Relaxed structures: HgInPSe

The amount of Ga in HgInPSe was varied, by putting it in place of one In atom in cells of 52, 28 and 16 atoms. In each cell the atoms and the lattice relaxed.

HgInPSe (R3m), relaxed in LDA (Quantum ESPRESSO):
{"group": "R3m", "cell": {"a": 4.168, "c": 20.765}, "sites": [["Hg", "3a", 0, 0, 0.0004], ["In", "3a", 0, 0, 0.5129], ["P", "3a", 0, 0, 0.8828], ["Se", "3a", 0, 0, 0.3877]]}

HgInPSe (R3m), relaxed in r2SCAN+D3(BJ)-ATM+SOC (our DFT code):
{"group": "R3m", "cell": {"a": 4.212, "c": 21.019}, "sites": [["Hg", "3a", 0, 0, 0.9998], ["In", "3a", 0, 0, 0.5131], ["P", "3a", 0, 0, 0.8828], ["Se", "3a", 0, 0, 0.3883]]}

HgInPSe (R3m), relaxed in PBE0 (our DFT code):
{"group": "R3m", "cell": {"a": 4.23, "c": 21.099}, "sites": [["Hg", "3a", 0, 0, 0.0003], ["In", "3a", 0, 0, 0.5129], ["P", "3a", 0, 0, 0.8825], ["Se", "3a", 0, 0, 0.3882]]}

Ga substituting for In in HgInPSe (R3m), 7.69% Ga, relaxed in HSE06 (our DFT code):
{"group": "R3", "cell": {"a": 15.219, "c": 21.052}, "sites": [["Ga", "3a", 0, 0, 0.3584], ["Hg", "3a", 0, 0, 0.8466], ["Hg", "9b", 0.0259, 0.4345, 0.5131], ["Hg", "9b", 0.0507, 0.8729, 0.1817], ["Hg", "9b", 0.1023, 0.7427, 0.5132], ["Hg", "9b", 0.1756, 0.0493, 0.5105], ["In", "9b", 0.0282, 0.4393, 0.0247], ["In", "9b", 0.0531, 0.873, 0.6923], ["In", "9b", 0.105, 0.7438, 0.0262], ["In", "9b", 0.1796, 0.0521, 0.0265], ["P", "3a", 0, 0, 0.7287], ["P", "9b", 0.0256, 0.4332, 0.3952], ["P", "9b", 0.0524, 0.872, 0.0635], ["P", "9b", 0.1017, 0.7421, 0.3953], ["P", "9b", 0.1693, 0.0478, 0.3925], ["Se", "3a", 0, 0, 0.241], ["Se", "9b", 0.0226, 0.4355, 0.9], ["Se", "9b", 0.0509, 0.8711, 0.5675], ["Se", "9b", 0.1039, 0.7453, 0.9014], ["Se", "9b", 0.1794, 0.0517, 0.9017]]}

Ga substituting for In in HgInPSe (R3m), 7.69% Ga, relaxed in PBEsol (our DFT code):
{"group": "R3", "cell": {"a": 15.129, "c": 20.967}, "sites": [["Ga", "3a", 0, 0, 0.3583], ["Hg", "3a", 0, 0, 0.8466], ["Hg", "9b", 0.0259, 0.4344, 0.5132], ["Hg", "9b", 0.0506, 0.8729, 0.1819], ["Hg", "9b", 0.1023, 0.7426, 0.5132], ["Hg", "9b", 0.1754, 0.0491, 0.5103], ["In", "9b", 0.0283, 0.4395, 0.0246], ["In", "9b", 0.0533, 0.8731, 0.6923], ["In", "9b", 0.1051, 0.744, 0.0262], ["In", "9b", 0.1796, 0.0522, 0.0266], ["P", "3a", 0, 0, 0.7291], ["P", "9b", 0.0255, 0.433, 0.3957], ["P", "9b", 0.0525, 0.8721, 0.0641], ["P", "9b", 0.1016, 0.7419, 0.3957], ["P", "9b", 0.1689, 0.0476, 0.3927], ["Se", "3a", 0, 0, 0.2406], ["Se", "9b", 0.0222, 0.4354, 0.8995], ["Se", "9b", 0.0508, 0.871, 0.5671], ["Se", "9b", 0.1039, 0.7455, 0.901], ["Se", "9b", 0.1794, 0.0518, 0.9013]]}

Ga substituting for In in HgInPSe (R3m), 7.69% Ga, relaxed in r2SCAN (our DFT code):
{"group": "R3", "cell": {"a": 15.209, "c": 21.107}, "sites": [["Ga", "3a", 0, 0, 0.3585], ["Hg", "3a", 0, 0, 0.8459], ["Hg", "9b", 0.026, 0.4344, 0.5125], ["Hg", "9b", 0.0505, 0.873, 0.1812], ["Hg", "9b", 0.1023, 0.7427, 0.5125], ["Hg", "9b", 0.1751, 0.0488, 0.5096], ["In", "9b", 0.0284, 0.4397, 0.0246], ["In", "9b", 0.0534, 0.8732, 0.6924], ["In", "9b", 0.1052, 0.7439, 0.0263], ["In", "9b", 0.1796, 0.0522, 0.0267], ["P", "3a", 0, 0, 0.7288], ["P", "9b", 0.0255, 0.4329, 0.3953], ["P", "9b", 0.0526, 0.8721, 0.0638], ["P", "9b", 0.1016, 0.7419, 0.3955], ["P", "9b", 0.1687, 0.0475, 0.3924], ["Se", "3a", 0, 0, 0.2418], ["Se", "9b", 0.0223, 0.4354, 0.9003], ["Se", "9b", 0.0507, 0.8709, 0.568], ["Se", "9b", 0.104, 0.7455, 0.9019], ["Se", "9b", 0.1794, 0.0518, 0.9022]]}

Ga substituting for In in HgInPSe (R3m), 7.69% Ga, relaxed in PBE0 (our DFT code):
{"group": "R3", "cell": {"a": 15.182, "c": 21.07}, "sites": [["Ga", "3a", 0, 0, 0.6418], ["Hg", "3a", 0, 0, 0.1535], ["Hg", "9b", 0.0263, 0.5907, 0.8202], ["Hg", "9b", 0.0491, 0.1754, 0.4896], ["Hg", "9b", 0.1012, 0.3593, 0.8202], ["Hg", "9b", 0.178, 0.1271, 0.8183], ["In", "9b", 0.0278, 0.5895, 0.3072], ["In", "9b", 0.0521, 0.1796, 0.9735], ["In", "9b", 0.106, 0.3615, 0.3087], ["In", "9b", 0.1801, 0.127, 0.3077], ["P", "3a", 0, 0, 0.2712], ["P", "9b", 0.0263, 0.5912, 0.938], ["P", "9b", 0.0477, 0.1692, 0.6075], ["P", "9b", 0.0999, 0.3589, 0.9381], ["P", "9b", 0.1804, 0.128, 0.9365], ["Se", "3a", 0, 0, 0.759], ["Se", "9b", 0.0253, 0.588, 0.4318], ["Se", "9b", 0.0518, 0.1794, 0.0982], ["Se", "9b", 0.102, 0.3557, 0.4333], ["Se", "9b", 0.1798, 0.129, 0.4323]]}

Ga substituting for In in HgInPSe (R3m), 14.3% Ga, relaxed in HSE06 (our DFT code):
{"group": "R3", "cell": {"a": 11.13, "c": 21.025}, "sites": [["Ga", "3a", 0, 0, 0.3699], ["Hg", "3a", 0, 0, 0.8574], ["Hg", "9b", 0.0457, 0.8126, 0.5222], ["Hg", "9b", 0.1463, 0.4313, 0.8587], ["In", "9b", 0.0517, 0.81, 0.0361], ["In", "9b", 0.1418, 0.4253, 0.3706], ["P", "3a", 0, 0, 0.7394], ["P", "9b", 0.0444, 0.8196, 0.4042], ["P", "9b", 0.1459, 0.4285, 0.7406], ["Se", "3a", 0, 0, 0.2524], ["Se", "9b", 0.0444, 0.8062, 0.9113], ["Se", "9b", 0.1414, 0.4276, 0.2458]]}

Ga substituting for In in HgInPSe (R3m), 14.3% Ga, relaxed in PBEsol (our DFT code):
{"group": "R3", "cell": {"a": 11.067, "c": 20.929}, "sites": [["Ga", "3a", 0, 0, 0.6301], ["Hg", "3a", 0, 0, 0.1425], ["Hg", "9b", 0.0482, 0.2351, 0.8079], ["Hg", "9b", 0.146, 0.7121, 0.1446], ["In", "9b", 0.0501, 0.2415, 0.2959], ["In", "9b", 0.1435, 0.7186, 0.6306], ["P", "3a", 0, 0, 0.2602], ["P", "9b", 0.0509, 0.2382, 0.9257], ["P", "9b", 0.1532, 0.7108, 0.2622], ["Se", "3a", 0, 0, 0.7478], ["Se", "9b", 0.047, 0.2391, 0.4212], ["Se", "9b", 0.1392, 0.7108, 0.7559]]}

Ga substituting for In in HgInPSe (R3m), 14.3% Ga, relaxed in r2SCAN (our DFT code):
{"group": "R3", "cell": {"a": 11.119, "c": 21.085}, "sites": [["Ga", "3a", 0, 0, 0.3701], ["Hg", "3a", 0, 0, 0.8567], ["Hg", "9b", 0.0452, 0.8127, 0.5213], ["Hg", "9b", 0.1466, 0.4318, 0.8581], ["In", "9b", 0.0521, 0.8102, 0.036], ["In", "9b", 0.1419, 0.4251, 0.3708], ["P", "3a", 0, 0, 0.7396], ["P", "9b", 0.0441, 0.8201, 0.4042], ["P", "9b", 0.1461, 0.4284, 0.7407], ["Se", "3a", 0, 0, 0.2534], ["Se", "9b", 0.0442, 0.8059, 0.9117], ["Se", "9b", 0.1411, 0.4276, 0.2464]]}

Ga substituting for In in HgInPSe (R3m), 14.3% Ga, relaxed in PBE0 (our DFT code):
{"group": "R3", "cell": {"a": 11.115, "c": 21.024}, "sites": [["Ga", "3a", 0, 0, 0.0587], ["Hg", "3a", 0, 0, 0.5712], ["Hg", "9b", 0.0483, 0.2354, 0.2365], ["Hg", "9b", 0.146, 0.7124, 0.5731], ["In", "9b", 0.0499, 0.2414, 0.7247], ["In", "9b", 0.1434, 0.7183, 0.0592], ["P", "3a", 0, 0, 0.6891], ["P", "9b", 0.0507, 0.2382, 0.3547], ["P", "9b", 0.1529, 0.7111, 0.6911], ["Se", "3a", 0, 0, 0.1761], ["Se", "9b", 0.0472, 0.2391, 0.8494], ["Se", "9b", 0.1395, 0.7111, 0.1839]]}

Ga substituting for In in HgInPSe (R3m), 25% Ga, relaxed in HSE06 (our DFT code):
{"group": "R3m", "cell": {"a": 8.372, "c": 20.981}, "sites": [["Ga", "3a", 0, 0, 0.0134], ["Hg", "3a", 0, 0, 0.5006], ["Hg", "9b", 0.0024, 0.5012, 0.4995], ["In", "9b", 0.0002, 0.5001, 0.0126], ["P", "3a", 0, 0, 0.383], ["P", "9b", 0.1732, 0.3464, 0.7144], ["Se", "3a", 0, 0, 0.8944], ["Se", "9b", 0.0005, 0.5002, 0.8882]]}

Ga substituting for In in HgInPSe (R3m), 25% Ga, relaxed in PBEsol (our DFT code):
{"group": "R3m", "cell": {"a": 8.323, "c": 20.88}, "sites": [["Ga", "3a", 0, 0, 0.0135], ["Hg", "3a", 0, 0, 0.5007], ["Hg", "9b", 0.0032, 0.5016, 0.4994], ["In", "9b", 0.1667, 0.3334, 0.346], ["P", "3a", 0, 0, 0.3834], ["P", "9b", 0.1734, 0.3468, 0.7147], ["Se", "3a", 0, 0, 0.8941], ["Se", "9b", 0.0008, 0.5004, 0.8878]]}

Ga substituting for In in HgInPSe (R3m), 25% Ga, relaxed in r2SCAN (our DFT code):
{"group": "R3m", "cell": {"a": 8.361, "c": 21.045}, "sites": [["Ga", "3a", 0, 0, 0.5137], ["Hg", "3a", 0, 0, 0.9999], ["Hg", "9b", 0.0034, 0.5017, 0.9987], ["In", "9b", 0.0002, 0.5001, 0.5126], ["P", "3a", 0, 0, 0.8831], ["P", "9b", 0.1735, 0.3469, 0.2145], ["Se", "3a", 0, 0, 0.3955], ["Se", "9b", 0.0007, 0.5003, 0.3886]]}

Ga substituting for In in HgInPSe (R3m), 25% Ga, relaxed in LDA (Quantum ESPRESSO):
{"group": "R3m", "cell": {"a": 8.234, "c": 20.678}, "sites": [["Ga", "3a", 0, 0, 0.4864], ["Hg", "3a", 0, 0, 0.9993], ["Hg", "9b", 0.1685, 0.337, 0.334], ["In", "9b", 0.0001, 0.5001, 0.4873], ["P", "3a", 0, 0, 0.1167], ["P", "9b", 0.0134, 0.5067, 0.1187], ["Se", "3a", 0, 0, 0.6058], ["Se", "9b", 0.1671, 0.3343, 0.9455]]}

Ga substituting for In in HgInPSe (R3m), 25% Ga, relaxed in r2SCAN+D3(BJ)-ATM+SOC (our DFT code):
{"group": "R3m", "cell": {"a": 8.315, "c": 20.915}, "sites": [["Ga", "3a", 0, 0, 0.9861], ["Hg", "3a", 0, 0, 0.5], ["Hg", "9b", 0.1685, 0.3371, 0.8346], ["In", "9b", 0.1667, 0.3334, 0.3206], ["P", "3a", 0, 0, 0.6166], ["P", "9b", 0.0137, 0.5068, 0.6186], ["Se", "3a", 0, 0, 0.1049], ["Se", "9b", 0.1671, 0.3342, 0.4451]]}

Ga substituting for In in HgInPSe (R3m), 25% Ga, relaxed in PBE0 (our DFT code):
{"group": "R3m", "cell": {"a": 8.358, "c": 20.985}, "sites": [["Ga", "3a", 0, 0, 0.4868], ["Hg", "3a", 0, 0, 0.9995], ["Hg", "9b", 0.1678, 0.3356, 0.3339], ["In", "9b", 0.1667, 0.3335, 0.8207], ["P", "3a", 0, 0, 0.117], ["P", "9b", 0.0131, 0.5066, 0.1189], ["Se", "3a", 0, 0, 0.6057], ["Se", "9b", 0.1669, 0.3338, 0.945]]}
